Relaxed structures from a DFT study of ClF3 adsorbed on bare Si(100), with buckled dimers (p(2×2))

They can include metastable forms and reference structures, such as a clean host or a free molecule. Learned potentials proposed many of the starting structures, and made any amorphous part.

A slab (ClF3H16Si56), relaxed in r2SCAN+rVV10 with the first 32 atoms held:
76
Lattice="10.8715 0 0 0 10.8715 0 0 0 30" pbc="T T F"
H 0.814 0.797 5.007
H 6.227 0.815 5
H 1.92 1.904 5.007
H 7.338 1.927 5
H 3.515 3.532 5.007
H 8.969 3.509 5
H 4.622 4.638 5.007
H 10.08 4.62 5
H 6.25 6.233 5.007
H 0.791 6.251 5
H 7.356 7.339 5.007
H 1.903 7.362 5
H 3.533 8.945 5
H 8.951 8.968 5.007
H 4.644 10.056 5
H 10.057 10.074 5.007
Si 0 0 5.929
Si 5.436 0 5.929
Si 2.718 2.718 5.929
Si 8.154 2.718 5.929
Si 0 5.436 5.929
Si 5.436 5.436 5.929
Si 2.718 8.154 5.929
Si 8.154 8.154 5.929
Si 4.077 1.359 7.287
Si 9.513 1.359 7.287
Si 1.359 4.077 7.287
Si 6.795 4.077 7.287
Si 4.077 6.795 7.287
Si 9.513 6.795 7.287
Si 1.359 9.513 7.287
Si 6.795 9.513 7.287
Si 8.134 0.017 8.644
Si 5.475 2.684 8.643
Si 10.832 2.751 8.645
Si 2.71 5.444 8.646
Si 8.174 5.42 8.643
Si 0.031 8.116 8.641
Si 5.406 8.193 8.641
Si 2.724 10.865 8.646
Si 1.332 1.369 9.927
Si 4.102 4.066 9.922
Si 6.798 6.817 9.907
Si 9.513 9.493 9.906
Si 6.811 1.357 10.094
Si 9.496 4.082 10.094
Si 1.365 6.773 10.08
Si 4.069 9.536 10.078
Si 10.828 0.005 11.237
Si 5.477 5.431 11.229
Si 8.156 8.157 11.247
Si 2.717 2.719 11.252
Si 5.421 0.02 11.49
Si 8.152 2.721 11.513
Si 0.01 5.419 11.492
Si 2.717 8.156 11.455
Si 4.162 6.75 12.702
Si 9.455 6.854 12.73
Si 6.852 9.458 12.722
Si 1.275 9.556 12.712
Si 9.623 1.325 12.761
Si 4.087 1.516 12.783
Si 1.346 3.923 12.782
Si 6.677 4.116 12.761
Si 2.01 0.754 13.498
Si 3.421 4.687 13.501
Si 7.652 5.917 13.925
Si 5.959 7.642 13.928
Si 10.338 8.677 13.935
Si 8.643 10.402 13.928
Si 0.403 2.273 14.202
Si 5.028 3.168 14.202
F 8.046 5.561 15.44
F 10.757 8.292 15.437
F 8.244 10.767 15.441
Cl 5.416 8.145 15.86

A slab (ClF3H16Si56), relaxed in r2SCAN+rVV10 with the first 32 atoms held:
76
Lattice="10.8715 0 0 0 10.8715 0 0 0 30" pbc="T T F"
H 0.81 0.8 5.01
H 6.23 0.82 5
H 1.92 1.9 5.01
H 7.34 1.93 5
H 3.52 3.53 5.01
H 8.97 3.51 5
H 4.62 4.64 5.01
H 10.08 4.62 5
H 0.79 6.25 5
H 6.25 6.23 5.01
H 7.36 7.34 5.01
H 1.9 7.36 5
H 3.53 8.94 5
H 8.95 8.97 5.01
H 4.64 10.06 5
H 10.06 10.07 5.01
Si 0 0 5.93
Si 5.44 0 5.93
Si 2.72 2.72 5.93
Si 8.15 2.72 5.93
Si 0 5.44 5.93
Si 5.44 5.44 5.93
Si 2.72 8.15 5.93
Si 8.15 8.15 5.93
Si 4.08 1.36 7.29
Si 9.51 1.36 7.29
Si 1.36 4.08 7.29
Si 6.8 4.08 7.29
Si 4.08 6.8 7.29
Si 9.51 6.8 7.29
Si 1.36 9.51 7.29
Si 6.8 9.51 7.29
Si 8.116 0.052 8.619
Si 5.47 2.702 8.636
Si 8.182 5.406 8.643
Si 2.695 5.487 8.64
Si 0.027 8.137 8.644
Si 0.002 2.691 8.673
Si 5.416 8.156 8.659
Si 2.731 10.85 8.662
Si 9.45 9.501 9.85
Si 4.052 4.061 9.879
Si 6.75 6.713 9.945
Si 1.301 1.235 10.031
Si 6.832 1.411 10.088
Si 9.566 4.101 10.053
Si 1.401 6.853 10.105
Si 4.11 9.544 10.072
Si 2.684 2.726 11.203
Si 8.113 8.132 11.16
Si 5.373 5.338 11.326
Si 0.038 5.475 11.45
Si 10.704 10.738 11.378
Si 5.497 0.016 11.45
Si 8.204 2.802 11.476
Si 2.803 8.208 11.514
Si 9.518 6.98 12.619
Si 4.152 1.529 12.668
Si 1.441 4.035 12.715
Si 4.242 6.814 12.749
Si 6.916 9.456 12.693
Si 9.595 1.419 12.77
Si 7.041 4.363 12.81
Si 10.487 9.047 13.226
Si 2.077 0.784 13.436
Si 1.874 9.317 13.426
Si 5.016 3.52 13.488
Si 3.229 5.049 13.878
Si 8.693 10.463 13.887
Si 0.504 2.318 14.045
Si 6.106 7.642 13.956
Si 7.932 6.067 14.162
F 2.625 8.649 14.688
F 2.909 5.25 15.434
F 8.358 10.593 15.448
Cl 5.545 8.244 15.856
